Relaxed crystal structures

K2PdSb2 (Cmcm), relaxed in r2SCAN:
{"group": "Cmcm", "cell": {"a": 5.986, "b": 18.821, "c": 6.164}, "sites": [["K", "4c", 0, 0.7106, 0.25], ["K", "4c", 0, 0.4469, 0.25], ["Pd", "4c", 0, 1.0009, 0.25], ["Sb", "8f", 0, 0.1179, 0.0026]]}

Cs3PdSb (Cmcm), relaxed in r2SCAN:
{"group": "Cmcm", "cell": {"a": 13.34, "b": 9.727, "c": 7.056}, "sites": [["Cs", "8g", 0.1945, 0.9044, 0.25], ["Cs", "4c", 0, 0.6175, 0.25], ["Pd", "4a", 0, 0, 0], ["Sb", "4c", 0, 0.2121, 0.25]]}

Cs2PdSb2 (P4/mmm), relaxed in r2SCAN:
{"group": "P4/mmm", "cell": {"a": 10.646, "c": 7.676}, "sites": [["Cs", "1b", 0, 0, 0.5], ["Cs", "1c", 0.5, 0.5, 0], ["Cs", "2f", 0, 0.5, 0], ["Cs", "4o", 0.1848, 0.5, 0.5], ["Pd", "4l", 0.2026, 0, 0], ["Sb", "8r", 0.2158, 0.2158, 0.1817]]}

KSrPdSb (Ama2), relaxed in r2SCAN:
{"group": "Ama2", "cell": {"a": 6.235, "b": 7.735, "c": 9.96}, "sites": [["K", "4b", 0.25, 0.6606, 0.815], ["Sr", "4b", 0.25, 0.6867, 0.1535], ["Pd", "4a", 0, 0, 0.0075], ["Sb", "4b", 0.25, 0.2779, -0.0085]]}
